Relaxed structures from a DFT study of these cases:
- RuO4 adsorbed on a full inhibitor layer of 2,2,6,6-tetramethyl-3,5-heptanedione (enol) (bound by Hthd + NH2* → C11H19O2* + NH3; 1.7 per nm²) on amorphous Si3N4 with 4.3 NH2 and 4.3 NH per nm²
- the reaction [C11H19O2]* + RuO4 → [C11H19O2]O2RuO2* at a full inhibitor layer of 2,2,6,6-tetramethyl-3,5-heptanedione (enol) (bound by Hthd + NH2* → C11H19O2* + NH3; 1.7 per nm²) on amorphous Si3N4 with 4.3 NH2 and 4.3 NH per nm²
- the reaction RuO4 → RuO4* (in which the surface's Si-N bond parts) at a full inhibitor layer of 2,2,6,6-tetramethyl-3,5-heptanedione (enol) (bound by Hthd + NH2* → C11H19O2* + NH3; 1.7 per nm²) on amorphous Si3N4 with 4.3 NH2 and 4.3 NH per nm²
- RuO4 adsorbed on a full inhibitor layer of 2,2,6,6-tetramethyl-3,5-heptanedione (enol) (bound by Hthd + NH2* → C11H19O2* + NH3; 1.7 per nm²), less one molecule per cell, on amorphous Si3N4 with 4.3 NH2 and 4.3 NH per nm²
- the reaction [C11H19O2]* + RuO4 → [C11H19O2]O2RuO2* at a full inhibitor layer of 2,2,6,6-tetramethyl-3,5-heptanedione (enol) (bound by Hthd + NH2* → C11H19O2* + NH3; 1.7 per nm²), less one molecule per cell, on amorphous Si3N4 with 4.3 NH2 and 4.3 NH per nm²
- the reaction RuO4 → RuO4* (in which the surface's Si-N bond parts) at a full inhibitor layer of 2,2,6,6-tetramethyl-3,5-heptanedione (enol) (bound by Hthd + NH2* → C11H19O2* + NH3; 1.7 per nm²), less one molecule per cell, on amorphous Si3N4 with 4.3 NH2 and 4.3 NH per nm²

They can include metastable forms and reference structures, such as a clean host or a free molecule. Learned potentials proposed many of the starting structures, and made any amorphous part.

A slab (C11H45N45O6RuSi31), relaxed in r2SCAN+rVV10 with the first 39 atoms held:
139
Lattice="10.7284 0 0 0.5929 10.8538 0 0 0 27.5" pbc="T T F"
H 2.188 4.547 6
H 5.754 2.33 6.18
H 10.494 4.261 6.169
H 3.997 7.335 6.398
H 6.981 8.052 6.417
H 3.483 2.948 6.589
H 6.258 10.457 6.727
H 5.228 4.859 6.786
Si 1.007 4.577 6.898
H 1.956 8.568 7.009
H 10.335 1.802 7.178
N 3.734 6.919 7.282
Si 5.192 1.868 7.478
N 3.711 2.662 7.536
N 8.811 6.255 7.483
H 2.967 10.382 7.474
N 5.474 0.144 7.553
H 8.732 0.884 7.605
H 11.187 8.916 7.608
N 0.959 6.191 7.706
Si 7.428 7.49 7.714
N 8.138 0.096 7.828
Si 4.791 5.75 7.882
Si 2.231 7.385 7.867
N 10.335 8.554 8.019
N 1.193 3.546 8.275
Si 10.277 6.88 8.401
N 3.258 10.443 8.433
Si 10.619 2.415 8.501
N 6.178 6.616 8.522
Si 6.697 0.455 8.707
N 6.376 2.136 8.839
Si 2.889 3.427 8.774
Si 9.291 9.658 8.783
Si 8.696 4.95 8.914
N 7.897 8.588 8.904
N 9.094 3.269 8.985
N 3.942 4.813 9.137
N 2.371 7.853 9.543
Si 2.253 0.797 9.614
N 0.532 1.141 9.567
Si 3.472 9.259 9.637
Si 7.496 3.028 9.846
N 9.788 5.978 9.786
N 7.276 4.749 9.9
N 3.065 2.266 10.005
N 4.975 8.639 9.986
Si 6.624 8.933 10.007
Si 6.405 6.201 10.221
N 7.096 10.534 10.338
N 9.644 10.524 10.305
Si 3.919 5.076 10.825
N 3.399 10.56 10.809
Si 10.521 0.265 10.902
Si 2.004 7.062 11.107
N 4.996 6.271 11.224
N 6.927 7.647 11.155
N 2.297 5.331 11.258
Si 10.049 5.75 11.442
N 7.788 2.455 11.461
Si 8.426 10.294 11.489
Si 3.635 2.441 11.637
N 4.625 3.777 11.621
Si 4.794 7.944 11.632
N 0.955 9.671 11.604
N 10.529 4.112 11.779
N 0.417 7.033 11.758
N 3.084 8.014 12.128
N 4.714 1.248 12.238
N 10.466 1.349 12.288
Si 9.439 2.784 12.266
N 8.974 8.813 12.302
Si 4.33 10.701 12.273
Si 1.451 4.26 12.382
Si 10.644 8.547 12.404
Si 6.436 1.733 12.534
H 5.073 4.012 12.503
N 8.753 6.04 12.521
N 2.196 2.688 12.604
Si 7.898 7.495 12.568
N 5.219 9.287 12.698
Si 2.137 9.341 12.821
N 7.238 0.249 12.861
H 6.18 9.584 12.861
H 8.432 5.264 13.089
Si 1.245 1.389 13.254
N 2.89 10.828 13.311
H 7.728 0.111 13.738
N 6.239 2.803 13.841
N 9.042 3.252 13.882
N 1.532 4.964 13.939
N 0.868 8.77 13.861
N 6.995 7.421 14.012
H 1.131 5.867 14.134
H 7.035 3.322 14.188
H 9.757 3.862 14.261
H 6.245 8.042 14.268
H 8.918 2.475 14.523
H 5.51 2.638 14.517
H 0.985 8.06 14.57
O 0.752 1.728 14.792
H 1.659 4.397 14.763
H 7.404 6.95 14.804
H 3.428 1.262 14.915
O 9.063 0.493 15.202
H 9.423 8.752 15.609
H 2.352 10.184 15.607
C 3.435 1.618 15.941
H 3.505 2.709 15.944
O 9.916 5.346 15.948
C 0.926 1.846 16.146
H 7.528 10.324 16.183
C 9.432 0.393 16.349
H 4.33 1.217 16.425
O 1.119 3.269 16.444
C 2.619 10.489 16.616
C 2.201 1.151 16.721
H 10.785 8.557 16.721
C 9.72 8.791 16.657
C 10.369 1.472 16.925
H 3.554 9.992 16.887
O 9.508 2.63 17.025
Ru 10.425 4.259 17.138
H 9.171 8.026 17.211
C 7.895 10.413 17.207
H 1.851 10.134 17.31
C 9.416 10.169 17.259
H 7.047 0.553 17.583
H 7.392 9.668 17.828
H 10.659 1.213 17.939
C 2.427 1.532 18.192
H 2.578 2.605 18.312
H 3.328 1.023 18.542
O 10.682 4.682 18.742
C 9.884 10.228 18.711
H 10.957 10.049 18.81
H 1.615 1.22 18.853
H 9.05 0.332 19.179
H 9.374 9.448 19.28

A slab (C11H45N45O6RuSi31), relaxed in r2SCAN+rVV10 with the first 39 atoms held:
139
Lattice="10.7284 0 0 0.5929 10.8538 0 0 0 27.5" pbc="T T F"
H 2.188 4.547 6
H 5.754 2.33 6.18
H 10.494 4.261 6.169
H 3.997 7.335 6.398
H 6.981 8.052 6.417
H 3.483 2.948 6.589
H 6.258 10.457 6.727
H 5.228 4.859 6.786
Si 1.007 4.577 6.898
H 1.956 8.568 7.009
H 10.335 1.802 7.178
N 3.734 6.919 7.282
Si 5.192 1.868 7.478
N 3.711 2.662 7.536
N 8.811 6.255 7.483
H 2.967 10.382 7.474
N 5.474 0.144 7.553
H 8.732 0.884 7.605
H 11.187 8.916 7.608
N 0.959 6.191 7.706
Si 7.428 7.49 7.714
N 8.138 0.096 7.828
Si 4.791 5.75 7.882
Si 2.231 7.385 7.867
N 10.335 8.554 8.019
N 1.193 3.546 8.275
Si 10.277 6.88 8.401
N 3.258 10.443 8.433
Si 10.619 2.415 8.501
N 6.178 6.616 8.522
Si 6.697 0.455 8.707
N 6.376 2.136 8.839
Si 2.889 3.427 8.774
Si 9.291 9.658 8.783
Si 8.696 4.95 8.914
N 7.897 8.588 8.904
N 9.094 3.269 8.985
N 3.942 4.813 9.137
N 2.371 7.853 9.543
Si 2.252 0.796 9.615
N 0.53 1.138 9.567
Si 3.475 9.26 9.638
Si 7.498 3.029 9.844
N 9.79 5.974 9.784
N 7.276 4.748 9.899
N 3.06 2.267 10.01
N 4.975 8.638 9.991
Si 6.625 8.93 10.009
Si 6.405 6.2 10.218
N 7.096 10.533 10.344
N 9.643 10.512 10.31
Si 3.916 5.077 10.825
N 3.4 10.561 10.811
Si 10.518 0.262 10.9
Si 2 7.065 11.098
N 6.938 7.639 11.144
N 4.996 6.27 11.222
N 2.294 5.336 11.253
Si 10.053 5.747 11.44
N 7.789 2.453 11.457
Si 8.423 10.295 11.499
Si 3.622 2.439 11.646
N 4.605 3.779 11.633
Si 4.788 7.94 11.633
N 0.956 9.675 11.614
N 0.41 7.044 11.737
N 10.533 4.106 11.772
N 3.079 8.008 12.132
N 4.712 1.252 12.249
N 10.454 1.339 12.287
Si 9.44 2.784 12.262
N 8.963 8.813 12.32
Si 4.333 10.698 12.277
Si 1.452 4.264 12.377
Si 10.637 8.547 12.395
Si 6.438 1.746 12.533
H 5.061 4.013 12.511
N 8.764 6.038 12.527
N 2.17 2.677 12.607
Si 7.891 7.482 12.564
N 5.22 9.282 12.696
Si 2.136 9.336 12.832
N 7.246 0.265 12.87
H 6.18 9.571 12.87
H 8.442 5.251 13.082
Si 1.234 1.366 13.253
N 2.899 10.818 13.32
H 7.688 0.117 13.769
N 6.252 2.84 13.82
N 9.06 3.277 13.871
N 1.576 5.04 13.901
H 1.397 6.032 13.928
N 0.856 8.757 13.864
N 6.952 7.372 13.981
H 7.043 3.375 14.153
H 6.212 8.002 14.245
H 9.813 3.829 14.264
H 8.843 2.54 14.535
H 5.542 2.675 14.515
H 0.97 8.023 14.548
H 1.287 4.574 14.749
O 0.697 1.54 14.81
H 3.473 1.976 14.784
H 7.325 6.862 14.766
H 9.266 8.963 15.173
H 3.053 3.53 15.514
O 8.743 0.929 15.63
C 3.343 2.502 15.73
H 3.132 10.658 15.734
H 7.892 9.692 16.004
C 0.889 1.931 16.11
O 0.566 3.356 16.137
H 4.309 2.523 16.242
C 8.822 9.142 16.152
H 0.981 9.113 16.398
C 9.472 0.423 16.451
C 2.354 1.776 16.642
O 8.652 4.527 16.648
H 8.583 8.179 16.61
C 2.74 0.293 16.688
H 3.813 0.22 16.879
C 10.613 1.249 17.081
C 9.786 9.905 17.054
C 11.067 9.092 17.278
Ru 10.077 4.018 17.382
H 10.794 8.055 17.483
H 2.827 10.606 17.489
H 0.43 0.622 17.783
O 9.951 2.23 17.898
C 2.468 2.383 18.046
H 2.366 3.468 18.025
H 0.91 9.444 18.138
H 8.175 10.718 18.286
H 3.456 2.149 18.445
C 9.119 10.189 18.416
O 10.873 4.935 18.546
H 1.733 1.986 18.75
H 8.921 9.235 18.91
H 9.759 10.783 19.071

A slab (C11H45N45O2Si31), relaxed in r2SCAN+rVV10 with the first 39 atoms held:
134
Lattice="10.7284 0 0 0.5929 10.8538 0 0 0 27.5" pbc="T T F"
H 2.188 4.547 6
H 5.754 2.33 6.18
H 10.494 4.261 6.169
H 3.997 7.335 6.398
H 6.981 8.052 6.417
H 3.483 2.948 6.589
H 6.258 10.457 6.727
H 5.228 4.859 6.786
Si 1.007 4.577 6.898
H 1.956 8.568 7.009
H 10.335 1.802 7.178
N 3.734 6.919 7.282
Si 5.192 1.868 7.478
N 3.711 2.662 7.536
N 8.811 6.255 7.483
H 2.967 10.382 7.474
N 5.474 0.144 7.553
H 8.732 0.884 7.605
H 11.187 8.916 7.608
N 0.959 6.191 7.706
Si 7.428 7.49 7.714
N 8.138 0.096 7.828
Si 4.791 5.75 7.882
Si 2.231 7.385 7.867
N 10.335 8.554 8.019
N 1.193 3.546 8.275
Si 10.277 6.88 8.401
N 3.258 10.443 8.433
Si 10.619 2.415 8.501
N 6.178 6.616 8.522
Si 6.697 0.455 8.707
N 6.376 2.136 8.839
Si 2.889 3.427 8.774
Si 9.291 9.658 8.783
Si 8.696 4.95 8.914
N 7.897 8.588 8.904
N 9.094 3.269 8.985
N 3.942 4.813 9.137
N 2.371 7.853 9.543
Si 2.252 0.796 9.612
N 0.531 1.136 9.563
Si 3.472 9.261 9.639
Si 7.499 3.029 9.846
N 9.79 5.978 9.786
N 7.278 4.749 9.903
N 3.067 2.263 10.001
N 4.974 8.642 9.992
Si 6.622 8.931 10.005
Si 6.405 6.201 10.216
N 7.096 10.533 10.34
N 9.643 10.511 10.308
Si 3.919 5.077 10.827
N 3.393 10.564 10.813
Si 10.519 0.255 10.896
Si 2.002 7.066 11.109
N 6.934 7.642 11.146
N 4.996 6.272 11.223
N 2.3 5.337 11.274
Si 10.052 5.749 11.44
N 7.797 2.462 11.464
Si 8.422 10.291 11.496
Si 3.636 2.44 11.63
N 4.622 3.778 11.622
Si 4.791 7.944 11.631
N 0.955 9.669 11.614
N 10.529 4.109 11.765
N 0.414 7.035 11.761
N 3.083 8.013 12.133
N 4.715 1.25 12.239
N 10.465 1.344 12.275
Si 9.445 2.785 12.268
N 8.968 8.81 12.318
Si 4.334 10.698 12.271
Si 1.446 4.255 12.377
Si 10.64 8.545 12.414
Si 6.441 1.737 12.528
H 5.075 4.006 12.504
N 8.765 6.039 12.534
N 2.185 2.681 12.583
Si 7.893 7.487 12.562
N 5.222 9.285 12.699
Si 2.138 9.337 12.835
N 7.235 0.253 12.862
H 6.182 9.583 12.864
H 8.397 5.247 13.048
Si 1.25 1.369 13.21
N 2.901 10.819 13.324
H 7.745 0.169 13.741
N 6.263 2.834 13.818
N 9.096 3.232 13.907
N 0.862 8.773 13.87
N 1.511 4.936 13.954
N 6.956 7.384 13.983
H 1.163 5.866 14.127
H 7.099 3.294 14.162
H 6.206 8.01 14.231
H 9.829 3.834 14.267
H 9.023 2.426 14.528
H 5.579 2.64 14.531
H 0.981 8.101 14.612
H 3.636 1.587 14.816
O 0.849 1.699 14.805
H 1.466 4.341 14.765
H 7.346 6.913 14.784
O 8.95 0.633 15.169
H 7.719 9.607 15.406
H 3.008 3.023 15.628
C 3.405 2.02 15.788
H 9.684 8.143 15.776
H 3.853 10.141 15.763
C 1.08 0.988 15.916
C 9.474 0.034 16.106
H 4.336 2.113 16.355
C 7.777 9.932 16.445
H 6.755 0.081 16.507
C 0.123 0.227 16.509
C 2.453 1.13 16.585
C 3.697 10.599 16.741
C 9.782 8.491 16.807
C 9.219 9.912 16.947
H 7.169 9.255 17.05
H 10.836 8.436 17.089
H 4.666 10.711 17.232
H 3.086 9.928 17.347
H 1.025 10.568 17.408
H 9.221 7.811 17.455
H 1.797 2.752 17.888
C 2.257 1.765 17.974
C 9.242 10.344 18.421
H 8.291 0.517 18.532
H 3.23 1.882 18.458
H 1.626 1.151 18.616
H 10.238 10.28 18.861
H 8.582 9.693 18.999
